Relaxed crystal structures

Mg2SnS4 (P4122), relaxed in r2SCAN+rVV10:
{"group": "P4_122", "cell": {"a": 7.513, "c": 10.577}, "sites": [["Mg", "4a", 0, 0.2399, 0], ["Sn", "4b", 0.5, 0.2358, 0], ["Mg", "4c", 0.2528, 0.2528, 0.375], ["S", "8d", -0.0129, 0.2514, 0.2444], ["S", "8d", 0.521, 0.2523, 0.2419]]}

Mg2SnS4 (Fd-3m), relaxed in r2SCAN+rVV10:
{"group": "Fd-3m", "origin": 2, "cell": {"a": 10.55}, "sites": [["Sn", "8a", 0.125, 0.125, 0.125], ["Mg", "16d", 0.5, 0.5, 0.5], ["S", "32e", 0.2573, 0.2573, 0.2573]]}
